Relaxed point defects in Be3ZnTe4 (I-42m)

Each is one defect in a periodic cell, named by the atoms that it adds and removes. Nearby atoms may have rearranged, and its site needn't be the most stable one. Unless it was free, the lattice is the bulk crystal's, which may come from another functional.

One interstitial H atom (Be18HTe24Zn6, charge +1), loosely relaxed in r2SCAN:
49
Lattice="2.8884 -8.6653 -5.7597 2.8884 8.6653 -5.7597 8.6653 -2.8884 5.7597" pbc="T T T"
Be 5.84 -2.906 -8.65
Te 7.512 1.689 -7.418
Te 7.334 -4.264 -7.259
Te 4.256 -1.554 -7.299
Te 10.078 -1.517 -7.254
Te 4.299 4.268 -7.246
H 6.507 0.605 -6.572
Zn 5.81 -5.778 -5.779
Be 8.71 -2.903 -5.775
Be 2.91 2.899 -5.77
Zn 5.438 -0.36 -5.38
Te 7.36 -7.277 -4.297
Te 10.083 -4.254 -4.269
Te 4.305 -4.237 -4.285
Te 13.104 -1.512 -4.26
Te 4.298 7.303 -4.26
Te 7.368 -1.554 -4.219
Te 10.087 1.514 -4.248
Te 4.252 1.556 -4.208
Te 7.328 4.27 -4.248
Be 5.897 -8.703 -2.954
Be 8.72 -5.773 -2.886
Be 2.877 -5.702 -2.944
Be 11.571 -2.86 -2.885
Be 8.711 0.024 -2.857
Be 5.841 2.891 -2.853
Be 5.81 -2.903 -2.844
Be 2.893 -0.004 -2.839
Te 10.205 -7.161 -1.504
Te 7.207 -4.403 -1.49
Te 4.439 -1.374 -1.491
Te 10.212 -1.369 -1.494
Te 1.39 1.374 -1.482
Te 7.196 1.37 -1.49
Te 10.221 4.411 -1.494
Zn 8.697 -8.664 -0.001
Be 11.55 -5.789 -0.008
Zn 2.929 -2.883 0.01
Zn 8.713 -2.874 0.025
Be 0.03 0.005 0.009
Be 5.832 -0.01 -0.008
Zn 8.713 2.894 -0.008
Be 5.873 -5.721 0.075
Te 10.216 -4.406 1.504
Te 7.187 -1.369 1.5
Te 10.218 1.376 1.495
Be 8.703 -5.764 2.894
Be 5.826 -2.883 2.887
Be 8.703 0 2.88

One interstitial H atom (Be18HTe24Zn6, charge -1), loosely relaxed in r2SCAN:
49
Lattice="2.8884 -8.6653 -5.7597 2.8884 8.6653 -5.7597 8.6653 -2.8884 5.7597" pbc="T T T"
Be 5.785 -2.885 -8.606
Be 5.8 2.87 -8.571
Te 7.315 1.549 -7.252
Te 4.231 4.221 -7.282
Te 7.289 -4.25 -7.215
Te 4.289 -1.5 -7.212
Te 10.062 -1.514 -7.041
Zn 5.833 0.074 -5.762
Be 8.635 2.9 -5.757
Zn 5.71 5.734 -5.814
Be 2.892 8.62 -5.753
Zn 5.767 -5.767 -5.718
Be 2.913 -2.866 -5.718
Be 8.648 -2.914 -5.678
Be 2.888 2.894 -5.731
Te 7.373 -7.25 -4.282
Te 7.24 4.259 -4.281
Te 4.245 7.257 -4.257
Te 10.066 -4.262 -4.216
Te 4.267 -4.242 -4.217
Te 7.288 -1.509 -4.222
Te 13.109 -1.534 -4.229
Te 4.264 1.535 -4.238
Te 10.047 1.564 -4.239
Be 6.343 -9.261 -3.339
Be 2.907 0.016 -2.86
Be 8.696 0.019 -2.881
Be 5.773 2.92 -2.861
Be 8.697 -5.766 -2.84
Be 5.776 -2.861 -2.836
Be 11.578 -2.88 -2.843
Be 11.545 2.913 -2.798
Te 10.203 -7.139 -1.454
Te 7.159 -4.395 -1.477
Te 10.177 -1.374 -1.47
Te 4.412 -1.342 -1.465
Te 1.39 1.371 -1.459
Te 7.216 1.434 -1.53
Te 10.212 4.43 -1.499
Zn 8.662 -2.895 0.031
Be 5.869 0.098 -0.047
Zn 8.75 2.943 -0.007
Zn 8.728 -8.62 0.095
Te 10.195 -4.401 1.532
Te 7.183 -1.292 1.476
Te 10.19 1.368 1.539
H 4.288 -1.446 1.6
Be 5.139 -2.286 2.372
Be 8.684 0.009 2.925

One interstitial H atom (Be18HTe24Zn6, atomic moments summing to 0.7 μB), loosely relaxed in r2SCAN:
49
Lattice="2.8884 -8.6653 -5.7597 2.8884 8.6653 -5.7597 8.6653 -2.8884 5.7597" pbc="T T T"
Be 5.788 -2.886 -8.605
Be 5.803 2.88 -8.617
Te 4.231 4.233 -7.28
Te 7.291 -4.257 -7.212
Te 4.289 -1.501 -7.216
Te 7.278 1.563 -7.217
Te 10.055 -1.503 -7.028
Be 2.886 2.896 -5.75
Be 8.65 2.904 -5.757
Zn 5.723 5.74 -5.818
Zn 5.767 -5.769 -5.721
Be 2.916 -2.863 -5.729
Be 8.639 -2.917 -5.683
Zn 5.812 0.054 -5.745
Te 7.367 -7.25 -4.265
Te 7.238 4.256 -4.27
Te 4.246 7.258 -4.252
Te 10.057 -4.264 -4.21
Te 4.269 -4.237 -4.221
Te 7.285 -1.503 -4.216
Te 13.098 -1.528 -4.224
Te 4.256 1.544 -4.234
Te 10.043 1.553 -4.242
Be 6.364 -9.279 -3.367
Be 2.911 0.012 -2.863
Be 8.689 0.021 -2.877
Be 5.771 2.915 -2.862
Be 8.691 -5.763 -2.83
Be 5.779 -2.865 -2.839
Be 11.573 -2.883 -2.842
Te 10.209 -7.131 -1.456
Te 7.155 -4.39 -1.468
Te 10.178 -1.368 -1.477
Te 4.417 -1.344 -1.462
Te 1.396 1.375 -1.466
Te 7.203 1.429 -1.516
Te 10.232 4.397 -1.459
Zn 8.669 -2.89 0.021
Be 0.015 -0.012 0.005
Be 5.862 0.087 -0.044
Zn 8.723 2.931 0.011
Zn 8.739 -8.605 0.085
Te 10.198 -4.395 1.526
Te 7.193 -1.305 1.49
Te 10.198 1.371 1.538
H 4.298 -1.466 1.596
Be 5.152 -2.293 2.377
Be 8.66 -5.75 2.902
Be 8.686 0.017 2.921
